Relaxed surfaces of CoFe3 (P42/mmc)

Miller indices refer to the conventional cell with roughly a = 5.7 Å, c = 5.7 Å. A slab's termination, or an adsorbate's site, needn't be the most stable one. Unless it was free, the lattice is the bulk crystal's, which may come from another functional.

A (101) slab (12 Co and 36 Fe atoms, net moment 120.7 μB), relaxed in r2SCAN with the first 24 atoms held:
48
Lattice="5.6855 0 0 0 8.0402 0 0 0 24.2106" pbc="T T F"
Fe 2.843 2.002 5.776
Fe 0 6.027 5.797
Fe 2.843 6.052 5.797
Fe 1.381 0.027 5.861
Fe 4.304 0.027 5.861
Co 0 2.027 5.903
Fe 1.415 4.005 5.873
Fe 4.27 4.005 5.873
Fe 2.843 -0.001 7.832
Fe 1.414 2.021 7.824
Fe 4.271 2.021 7.824
Co 0 4.029 7.84
Co 2.843 4.023 7.833
Fe 1.409 6.022 7.833
Fe 4.276 6.022 7.833
Co 0 8.034 7.845
Fe 1.407 4.03 9.84
Fe 4.279 4.03 9.84
Fe 0 2.009 9.85
Fe 2.843 2.009 9.85
Co 0 6.03 9.85
Fe 2.843 6.03 9.85
Fe 1.407 8.029 9.861
Fe 4.279 8.029 9.861
Co 0 4.013 11.85
Fe 1.409 6.035 11.847
Fe 4.277 6.035 11.847
Fe 1.409 1.994 11.868
Fe 4.276 1.994 11.868
Fe 2.843 4.015 11.85
Co 0 8.035 11.855
Co 2.843 8.034 11.851
Fe 1.414 -0.001 13.859
Fe 4.271 -0.001 13.859
Co 0 1.998 13.865
Fe 2.843 1.993 13.883
Fe 1.411 3.996 13.878
Fe 4.274 3.996 13.878
Fe 0 6.017 13.868
Fe 2.843 6.024 13.882
Co 0 4.005 15.797
Co 2.843 4.002 15.806
Co 0 8.023 15.776
Fe 1.394 2.01 15.867
Fe 4.292 2.01 15.867
Fe 1.398 5.995 15.882
Fe 4.288 5.995 15.882
Fe 2.843 8.026 15.899

A (101) slab with H added as an adsorbate (24 Co, 72 Fe and 1 H atoms, net moment 244 μB), relaxed in r2SCAN with the first 48 atoms held:
97
Lattice="5.6855 8.0402 0 -5.6855 8.0402 0 0 0 24.2106" pbc="T T F"
Fe -1.394 2.02 5.836
Fe 1.394 2.02 5.836
Fe -1.397 6.006 5.822
Fe 1.397 6.006 5.822
Fe -2.843 8.036 5.802
Fe 2.843 8.036 5.802
Fe -1.394 10.061 5.836
Fe 1.394 10.061 5.836
Fe -1.397 14.046 5.822
Fe 1.397 14.046 5.822
Co 0 4.016 5.905
Co 0 8.035 5.925
Co -2.843 12.054 5.898
Co 0 12.056 5.905
Co 2.843 12.054 5.898
Co 0 16.075 5.925
Co 0 2.007 7.839
Fe -1.411 4.004 7.824
Fe 1.411 4.004 7.824
Fe -2.843 6.032 7.824
Fe 0 6.026 7.836
Fe 2.843 6.032 7.824
Fe -4.272 8.048 7.843
Fe -1.414 8.048 7.843
Fe 1.414 8.048 7.843
Fe 4.272 8.048 7.843
Fe -2.843 10.042 7.824
Co 0 10.047 7.839
Fe 2.843 10.042 7.824
Fe -1.411 12.045 7.824
Fe 1.411 12.045 7.824
Fe 0 14.066 7.836
Fe -1.407 1.999 9.84
Fe 1.407 1.999 9.84
Fe -1.407 10.039 9.84
Fe 1.407 10.039 9.84
Co 0 -0.001 9.85
Fe -2.843 4.019 9.85
Co 0 4.019 9.85
Fe 2.843 4.019 9.85
Fe -1.407 6.04 9.861
Fe 1.407 6.04 9.861
Co -2.843 8.039 9.85
Co 0 8.039 9.85
Co 2.843 8.039 9.85
Co 0 12.059 9.85
Fe -1.407 14.08 9.861
Fe 1.407 14.08 9.861
Fe -4.277 8.039 11.845
Fe -1.409 8.039 11.845
Fe 1.409 8.039 11.841
Fe 4.276 8.039 11.841
Fe 0 2.021 11.861
Fe -1.404 4.046 11.862
Fe 1.405 4.042 11.861
Fe -2.843 6.041 11.865
Co 0.001 6.043 11.861
Fe 2.843 6.039 11.864
Fe -2.843 10.064 11.858
Fe 0 10.061 11.861
Fe 2.843 10.065 11.856
Fe -1.405 12.083 11.861
Fe 1.404 12.086 11.862
Co -0.001 14.083 11.861
Co -0.008 0.018 13.868
Fe -1.414 2.049 13.888
Fe 1.412 2.044 13.888
Co -2.843 4.048 13.872
Co 2.843 4.043 13.877
Co 0.003 4.053 13.869
Fe -1.406 6.046 13.877
Fe 1.41 6.04 13.877
Fe -2.843 8.064 13.877
Co 0.008 8.058 13.868
Fe 2.843 8.067 13.861
Fe -1.412 10.084 13.888
Fe 1.414 10.089 13.888
Co -0.003 12.093 13.869
Fe -1.41 14.08 13.877
Fe 1.406 14.087 13.877
Co -0.004 2.054 15.809
Fe -1.414 4.038 15.827
Fe 1.427 4.032 15.837
Fe -4.317 8.095 15.843
Fe -1.368 8.095 15.843
Co 0.004 10.095 15.809
Fe -1.427 12.072 15.837
Fe 1.414 12.078 15.827
Fe -2.843 6.088 15.911
Fe -0.004 6.053 15.922
Fe 2.843 6.096 15.905
Fe 1.386 8.093 15.865
Fe 4.299 8.093 15.865
Fe -2.843 10.061 15.944
Fe 2.843 10.088 15.936
Fe 0.004 14.093 15.922
H 2.843 7.66 16.838

A (101) slab with H added as an adsorbate (24 Co, 72 Fe and 1 H atoms, net moment 244 μB), relaxed in r2SCAN with the first 48 atoms held:
97
Lattice="5.6855 8.0402 0 -5.6855 8.0402 0 0 0 24.2106" pbc="T T F"
Fe 0 6.027 5.797
Fe -2.843 6.052 5.797
Fe 2.843 6.052 5.797
Fe -2.843 10.042 5.776
Fe 2.843 10.042 5.776
Fe 0 14.067 5.797
Co 0 2.027 5.903
Fe -1.415 4.005 5.873
Fe 1.415 4.005 5.873
Fe -4.304 8.067 5.861
Fe -1.381 8.067 5.861
Fe 1.381 8.067 5.861
Fe 4.304 8.067 5.861
Co 0 10.067 5.903
Fe -1.415 12.045 5.873
Fe 1.415 12.045 5.873
Fe -1.414 2.021 7.824
Fe 1.414 2.021 7.824
Co -2.843 4.023 7.833
Co 0 4.029 7.84
Co 2.843 4.023 7.833
Fe -1.409 6.022 7.833
Fe 1.409 6.022 7.833
Fe -2.843 8.04 7.832
Co 0 8.034 7.845
Fe 2.843 8.04 7.832
Fe -1.414 10.062 7.824
Fe 1.414 10.062 7.824
Co 0 12.069 7.84
Fe -1.409 14.062 7.833
Fe 1.409 14.062 7.833
Co 0 16.075 7.845
Fe -1.407 4.03 9.84
Fe 1.407 4.03 9.84
Fe -1.407 12.07 9.84
Fe 1.407 12.07 9.84
Fe 0 2.009 9.85
Fe -2.843 6.03 9.85
Co 0 6.03 9.85
Fe 2.843 6.03 9.85
Fe -4.279 8.029 9.861
Fe -1.407 8.029 9.861
Fe 1.407 8.029 9.861
Fe 4.279 8.029 9.861
Fe -2.843 10.05 9.85
Fe 0 10.05 9.85
Fe 2.843 10.05 9.85
Co 0 14.07 9.85
Fe 1.406 6.037 11.848
Fe -1.406 14.077 11.848
Fe -1.409 1.997 11.869
Fe 1.408 1.994 11.871
Co 0 4.014 11.852
Fe -1.405 6.038 11.851
Co -2.843 8.034 11.855
Co 0.001 8.037 11.856
Co 2.843 8.036 11.854
Fe -1.408 10.034 11.871
Fe 1.409 10.037 11.869
Fe -2.843 12.055 11.853
Co 0 12.054 11.852
Fe 2.843 12.058 11.854
Fe 1.405 14.078 11.851
Co -0.001 16.077 11.856
Co -0.003 2 13.87
Fe -1.407 4 13.885
Fe 1.41 3.995 13.885
Fe -2.843 6.025 13.887
Fe 0.009 6.02 13.882
Fe 2.843 6.022 13.878
Fe -4.276 8.04 13.863
Fe -1.41 8.04 13.863
Fe 1.416 8.046 13.86
Fe 4.269 8.046 13.86
Fe -2.843 10.033 13.887
Co 0.003 10.04 13.87
Fe 2.843 10.039 13.888
Fe -1.41 12.035 13.885
Fe 1.407 12.04 13.885
Fe -0.009 14.06 13.882
Co 0.005 4.01 15.806
Co 0.003 8.029 15.784
Co -2.843 12.005 15.813
Co -0.005 12.05 15.806
Co 2.843 12.053 15.813
Co -0.003 16.069 15.784
Fe -1.404 2.014 15.872
Fe 1.382 2.005 15.872
Fe -1.388 5.998 15.894
Fe 1.4 6.003 15.91
Fe -2.843 8.023 15.895
Fe 2.843 8.026 15.911
Fe -1.382 10.045 15.872
Fe 1.404 10.054 15.872
Fe -1.4 14.043 15.91
Fe 1.388 14.038 15.894
H 2.843 6.521 16.882

A (101) slab with N added as an adsorbate (24 Co, 72 Fe and 1 N atoms, net moment 243 μB), relaxed in r2SCAN with the first 48 atoms held:
97
Lattice="5.6855 8.0402 0 -5.6855 8.0402 0 0 0 24.2106" pbc="T T F"
Fe -1.394 2.02 5.836
Fe 1.394 2.02 5.836
Fe -1.397 6.006 5.822
Fe 1.397 6.006 5.822
Fe -2.843 8.036 5.802
Fe 2.843 8.036 5.802
Fe -1.394 10.061 5.836
Fe 1.394 10.061 5.836
Fe -1.397 14.046 5.822
Fe 1.397 14.046 5.822
Co 0 4.016 5.905
Co 0 8.035 5.925
Co -2.843 12.054 5.898
Co 0 12.056 5.905
Co 2.843 12.054 5.898
Co 0 16.075 5.925
Co 0 2.007 7.839
Fe -1.411 4.004 7.824
Fe 1.411 4.004 7.824
Fe -2.843 6.032 7.824
Fe 0 6.026 7.836
Fe 2.843 6.032 7.824
Fe -4.272 8.048 7.843
Fe -1.414 8.048 7.843
Fe 1.414 8.048 7.843
Fe 4.272 8.048 7.843
Fe -2.843 10.042 7.824
Co 0 10.047 7.839
Fe 2.843 10.042 7.824
Fe -1.411 12.045 7.824
Fe 1.411 12.045 7.824
Fe 0 14.066 7.836
Fe -1.407 1.999 9.84
Fe 1.407 1.999 9.84
Fe -1.407 10.039 9.84
Fe 1.407 10.039 9.84
Co 0 -0.001 9.85
Fe -2.843 4.019 9.85
Co 0 4.019 9.85
Fe 2.843 4.019 9.85
Fe -1.407 6.04 9.861
Fe 1.407 6.04 9.861
Co -2.843 8.039 9.85
Co 0 8.039 9.85
Co 2.843 8.039 9.85
Co 0 12.059 9.85
Fe -1.407 14.08 9.861
Fe 1.407 14.08 9.861
Fe 1.419 8.034 11.826
Fe 4.266 8.034 11.826
Fe 2.843 10.069 11.845
Fe -0.002 2.012 11.86
Fe -1.403 4.048 11.864
Fe 1.404 4.03 11.861
Fe -2.843 6.044 11.883
Co 0.003 6.039 11.862
Fe 2.843 6.024 11.856
Fe -4.274 8.032 11.858
Fe -1.411 8.032 11.858
Fe -2.843 10.05 11.869
Fe 0.002 10.052 11.86
Fe -1.404 12.07 11.861
Fe 1.403 12.088 11.864
Co -0.003 14.079 11.862
Co 0.045 8.044 13.848
Co 5.641 8.044 13.848
Fe -1.431 2.046 13.874
Fe 1.394 2.02 13.897
Co 0.001 4.038 13.871
Co -2.843 4.058 13.876
Fe -1.387 6.039 13.899
Fe 1.427 6.015 13.867
Fe -2.843 8.052 13.949
Fe 2.843 8.051 13.851
Fe -1.394 10.06 13.897
Fe 1.431 10.086 13.874
Co -2.843 12.044 13.871
Co -0.001 12.079 13.871
Fe -1.427 14.056 13.867
Fe 1.387 14.08 13.899
Co -0.073 2.077 15.804
Fe 1.449 3.951 15.839
Fe -1.447 4.061 15.842
Fe 1.454 8.072 15.843
Fe 4.231 8.072 15.843
Co 0.073 10.117 15.804
Fe -1.449 11.991 15.839
Fe 1.447 12.102 15.842
Fe 0.089 5.989 15.918
Fe 2.843 6.015 15.911
Fe -2.843 6.13 15.913
Fe -4.598 8.075 15.896
Fe -1.088 8.075 15.896
Fe -2.843 9.951 15.936
Fe 2.843 10.095 15.95
Fe -0.089 14.03 15.918
N -2.843 8.027 16.354

A (101) slab with N added as an adsorbate (24 Co, 72 Fe and 1 N atoms, net moment 242.8 μB), relaxed in r2SCAN with the first 48 atoms held:
97
Lattice="5.6855 8.0402 0 -5.6855 8.0402 0 0 0 24.2106" pbc="T T F"
Fe -1.394 2.02 5.836
Fe 1.394 2.02 5.836
Fe -1.397 6.006 5.822
Fe 1.397 6.006 5.822
Fe -2.843 8.036 5.802
Fe 2.843 8.036 5.802
Fe -1.394 10.061 5.836
Fe 1.394 10.061 5.836
Fe -1.397 14.046 5.822
Fe 1.397 14.046 5.822
Co 0 4.016 5.905
Co 0 8.035 5.925
Co -2.843 12.054 5.898
Co 0 12.056 5.905
Co 2.843 12.054 5.898
Co 0 16.075 5.925
Co 0 2.007 7.839
Fe -1.411 4.004 7.824
Fe 1.411 4.004 7.824
Fe -2.843 6.032 7.824
Fe 0 6.026 7.836
Fe 2.843 6.032 7.824
Fe -4.272 8.048 7.843
Fe -1.414 8.048 7.843
Fe 1.414 8.048 7.843
Fe 4.272 8.048 7.843
Fe -2.843 10.042 7.824
Co 0 10.047 7.839
Fe 2.843 10.042 7.824
Fe -1.411 12.045 7.824
Fe 1.411 12.045 7.824
Fe 0 14.066 7.836
Fe -1.407 1.999 9.84
Fe 1.407 1.999 9.84
Fe -1.407 10.039 9.84
Fe 1.407 10.039 9.84
Co 0 -0.001 9.85
Fe -2.843 4.019 9.85
Co 0 4.019 9.85
Fe 2.843 4.019 9.85
Fe -1.407 6.04 9.861
Fe 1.407 6.04 9.861
Co -2.843 8.039 9.85
Co 0 8.039 9.85
Co 2.843 8.039 9.85
Co 0 12.059 9.85
Fe -1.407 14.08 9.861
Fe 1.407 14.08 9.861
Fe 1.41 4.04 11.844
Fe 1.409 8.039 11.848
Fe 4.276 8.039 11.848
Fe -2.843 10.056 11.847
Fe -1.41 12.08 11.844
Fe -0.001 2.015 11.864
Fe -1.406 4.041 11.863
Fe -2.843 6.034 11.872
Co -0.001 6.039 11.864
Fe 2.843 6.04 11.857
Fe -4.275 8.03 11.85
Fe -1.41 8.03 11.85
Fe 0.001 10.055 11.864
Fe 2.843 10.059 11.864
Fe 1.406 12.081 11.863
Co 0.001 14.079 11.864
Co 0.037 4.041 13.842
Co -0.037 12.081 13.842
Co -0.001 0.006 13.873
Fe 1.426 2.02 13.878
Fe -1.408 2.054 13.906
Co -2.843 4.037 13.852
Co 2.843 4.033 13.853
Fe -1.4 6.017 13.901
Fe 1.421 6.047 13.868
Fe 4.264 6.047 13.868
Fe -2.843 8.028 13.884
Co 0.001 8.046 13.873
Fe 2.843 8.079 13.879
Fe -1.426 10.061 13.878
Fe 1.408 10.094 13.906
Fe 1.4 14.057 13.901
Co 0.044 2.015 15.804
Fe -1.224 4.028 15.848
Fe 1.445 4.026 15.812
Co -0.044 10.055 15.804
Fe -1.445 12.066 15.812
Fe 1.224 12.068 15.848
Fe 0.062 6.072 15.917
Fe 2.843 6.098 15.906
Fe -4.272 8.038 15.854
Fe -1.413 8.038 15.854
Fe 1.413 8.14 15.854
Fe 4.272 8.14 15.854
Fe -2.843 10.027 15.941
Fe -0.062 14.113 15.917
Fe -2.843 5.953 15.992
Fe 2.843 10.186 16.017
N -2.843 4.061 16.669

A (101) slab with N added as an adsorbate (24 Co, 72 Fe and 1 N atoms, net moment 243 μB), relaxed in r2SCAN with the first 48 atoms held:
97
Lattice="5.6855 8.0402 0 -5.6855 8.0402 0 0 0 24.2106" pbc="T T F"
Fe 0 6.027 5.797
Fe -2.843 6.052 5.797
Fe 2.843 6.052 5.797
Fe -2.843 10.042 5.776
Fe 2.843 10.042 5.776
Fe 0 14.067 5.797
Co 0 2.027 5.903
Fe -1.415 4.005 5.873
Fe 1.415 4.005 5.873
Fe -4.304 8.067 5.861
Fe -1.381 8.067 5.861
Fe 1.381 8.067 5.861
Fe 4.304 8.067 5.861
Co 0 10.067 5.903
Fe -1.415 12.045 5.873
Fe 1.415 12.045 5.873
Fe -1.414 2.021 7.824
Fe 1.414 2.021 7.824
Co -2.843 4.023 7.833
Co 0 4.029 7.84
Co 2.843 4.023 7.833
Fe -1.409 6.022 7.833
Fe 1.409 6.022 7.833
Fe -2.843 8.04 7.832
Co 0 8.034 7.845
Fe 2.843 8.04 7.832
Fe -1.414 10.062 7.824
Fe 1.414 10.062 7.824
Co 0 12.069 7.84
Fe -1.409 14.062 7.833
Fe 1.409 14.062 7.833
Co 0 16.075 7.845
Fe -1.407 4.03 9.84
Fe 1.407 4.03 9.84
Fe -1.407 12.07 9.84
Fe 1.407 12.07 9.84
Fe 0 2.009 9.85
Fe -2.843 6.03 9.85
Co 0 6.03 9.85
Fe 2.843 6.03 9.85
Fe -4.279 8.029 9.861
Fe -1.407 8.029 9.861
Fe 1.407 8.029 9.861
Fe 4.279 8.029 9.861
Fe -2.843 10.05 9.85
Fe 0 10.05 9.85
Fe 2.843 10.05 9.85
Co 0 14.07 9.85
Fe -1.415 6.035 11.833
Co -2.843 8.042 11.845
Fe 2.843 12.046 11.836
Fe 1.415 14.075 11.833
Fe 1.41 2.003 11.871
Co -0.002 4.015 11.85
Fe 2.843 4.025 11.872
Fe 1.409 6.037 11.864
Co -5.68 8.035 11.856
Co -0.005 8.035 11.856
Co 2.843 8.024 11.87
Fe -1.41 10.043 11.871
Fe 1.408 10.025 11.873
Fe 4.278 10.025 11.873
Co 0.002 12.055 11.85
Fe -1.409 14.077 11.864
Co 0.003 1.998 13.871
Fe -1.427 3.975 13.868
Fe 1.382 4.015 13.896
Fe -2.843 6.019 13.863
Fe -0.051 6.021 13.862
Fe 1.387 8.029 13.878
Fe 4.299 8.029 13.878
Fe -4.25 8.058 13.854
Fe -1.436 8.058 13.854
Co -0.003 10.038 13.871
Fe 2.843 9.999 13.89
Fe -2.843 10.071 13.888
Fe 1.427 12.016 13.868
Fe -1.382 12.055 13.896
Fe 0.051 14.061 13.862
Fe 2.843 6.027 13.972
Co -0.089 3.97 15.801
Co 2.843 4.101 15.823
Co -5.593 8.07 15.787
Co -0.093 8.07 15.787
Co 0.089 12.01 15.801
Co 2.843 11.983 15.795
Fe 1.428 2.08 15.866
Fe -4.188 5.983 15.894
Fe -1.497 5.983 15.894
Fe 2.843 7.924 15.878
Fe -2.843 8.075 15.932
Fe 1.413 9.977 15.884
Fe 4.272 9.977 15.884
Fe -1.428 10.12 15.866
Fe 1.056 6.019 15.961
Fe -1.056 14.059 15.961
N 2.843 5.997 16.286

A (101) slab (24 Co and 72 Fe atoms, net moment 244.2 μB), relaxed in r2SCAN with the first 48 atoms held:
96
Lattice="5.6855 8.0402 0 -5.6855 8.0402 0 0 0 24.2106" pbc="T T F"
Fe -1.394 2.02 5.836
Fe 1.394 2.02 5.836
Fe -1.397 6.006 5.822
Fe 1.397 6.006 5.822
Fe -2.843 8.036 5.802
Fe 2.843 8.036 5.802
Fe -1.394 10.061 5.836
Fe 1.394 10.061 5.836
Fe -1.397 14.046 5.822
Fe 1.397 14.046 5.822
Co 0 4.016 5.905
Co 0 8.035 5.925
Co -2.843 12.054 5.898
Co 0 12.056 5.905
Co 2.843 12.054 5.898
Co 0 16.075 5.925
Co 0 2.007 7.839
Fe -1.411 4.004 7.824
Fe 1.411 4.004 7.824
Fe -2.843 6.032 7.824
Fe 0 6.026 7.836
Fe 2.843 6.032 7.824
Fe -4.272 8.048 7.843
Fe -1.414 8.048 7.843
Fe 1.414 8.048 7.843
Fe 4.272 8.048 7.843
Fe -2.843 10.042 7.824
Co 0 10.047 7.839
Fe 2.843 10.042 7.824
Fe -1.411 12.045 7.824
Fe 1.411 12.045 7.824
Fe 0 14.066 7.836
Fe -1.407 1.999 9.84
Fe 1.407 1.999 9.84
Fe -1.407 10.039 9.84
Fe 1.407 10.039 9.84
Co 0 -0.001 9.85
Fe -2.843 4.019 9.85
Co 0 4.019 9.85
Fe 2.843 4.019 9.85
Fe -1.407 6.04 9.861
Fe 1.407 6.04 9.861
Co -2.843 8.039 9.85
Co 0 8.039 9.85
Co 2.843 8.039 9.85
Co 0 12.059 9.85
Fe -1.407 14.08 9.861
Fe 1.407 14.08 9.861
Fe -4.278 8.033 11.84
Fe -1.408 8.033 11.84
Fe 1.412 8.033 11.844
Fe 4.273 8.033 11.844
Fe -0.001 2.014 11.861
Fe -1.403 4.04 11.863
Fe 1.404 4.038 11.863
Fe -2.843 6.035 11.866
Co 0.002 6.037 11.862
Fe 2.843 6.033 11.867
Fe -2.843 10.057 11.857
Fe 0.001 10.054 11.861
Fe 2.843 10.06 11.857
Fe -1.404 12.078 11.863
Fe 1.403 12.08 11.863
Co -0.002 14.077 11.862
Co 0.001 0.006 13.864
Fe -1.412 2.035 13.886
Fe 1.414 2.033 13.886
Co -2.843 4.031 13.876
Co 0.001 4.04 13.872
Co 2.843 4.033 13.876
Fe -1.406 6.03 13.877
Fe 1.407 6.03 13.882
Fe -2.843 8.048 13.872
Co -0.001 8.046 13.864
Fe 2.843 8.052 13.877
Fe -1.414 10.073 13.886
Fe 1.412 10.075 13.886
Co -0.001 12.08 13.872
Fe -1.407 14.07 13.882
Fe 1.406 14.07 13.877
Co 0 2.043 15.805
Fe -1.424 4.015 15.84
Fe 1.424 4.017 15.841
Fe -4.312 8.081 15.846
Fe -1.374 8.081 15.846
Fe 1.375 8.081 15.846
Fe 4.311 8.081 15.846
Co 0 10.084 15.805
Fe -1.424 12.057 15.841
Fe 1.424 12.055 15.84
Fe -0.005 6.038 15.921
Fe -2.843 6.068 15.902
Fe 2.843 6.068 15.912
Fe -2.843 10.053 15.931
Fe 2.843 10.055 15.94
Fe 0.005 14.079 15.921
